Relaxed structures: F-43m ZnS(110) on P21/m HfSe3(001)

1 cell of ZnS(110) on 1 of HfSe3(001), with [1-10] along [010]; the film is strained by +0.1% and −2.0% in the plane and +0.6% along its normal. The learned potential PET-MAD placed the film on the substrate, for up to three pairs of terminations. DFT then relaxed up to 6 Å on each side of the interface, with the rest of the substrate held and the rest of the film rigid, and the same atoms of each slab alone.

The slab of P21/m HfSe3(001) alone (6 Hf and 18 Se atoms), relaxed in r2SCAN+rVV10:
24
Lattice="3.723 0 0 0 5.3766 0 0 0 38.4" pbc="T T F"
Se 0.925 2.143 6.7
Se 0.932 5.163 6.679
Hf 2.79 0.96 8.3
Se 2.792 3.65 9.29
Se 0.93 0.956 10.27
Hf 0.931 3.645 11.257
Se 2.792 2.452 12.855
Se 2.792 4.816 12.887
Se 0.931 1.014 16.098
Se 0.931 3.378 16.13
Hf 2.792 2.184 17.727
Se 2.792 4.875 18.706
Se 0.931 2.185 19.694
Hf 0.931 4.876 20.673
Se 2.792 0.67 22.302
Se 2.792 3.683 22.27
Se 0.931 2.244 25.513
Se 0.931 4.609 25.545
Hf 2.792 3.415 27.143
Se 2.792 0.729 28.124
Se 0.931 3.415 29.111
Hf 0.931 0.728 30.091
Se 2.792 1.901 31.718
Se 2.792 4.917 31.7

The strained slab of F-43m ZnS(110) alone (10 S and 10 Zn atoms), relaxed in r2SCAN+rVV10:
20
Lattice="3.723 0 0 0 5.3766 0 0 0 30.72" pbc="T T F"
S 0.933 2.988 6.633
Zn 2.794 4.073 7.215
Zn 0.939 1.774 8.591
S 2.799 0.399 8.706
S 0.938 3.065 10.567
Zn 2.8 4.441 10.614
S 2.8 0.399 12.496
Zn 0.939 1.767 12.496
S 0.938 3.087 14.406
Zn 2.8 4.455 14.407
S 2.8 0.399 16.316
Zn 0.939 1.767 16.317
S 0.938 3.087 18.227
Zn 2.8 4.455 18.227
Zn 0.938 1.756 20.106
S 2.799 0.38 20.158
S 0.937 3.09 22.017
Zn 2.799 4.465 22.13
Zn 0.932 1.388 23.506
S 2.795 0.302 24.087
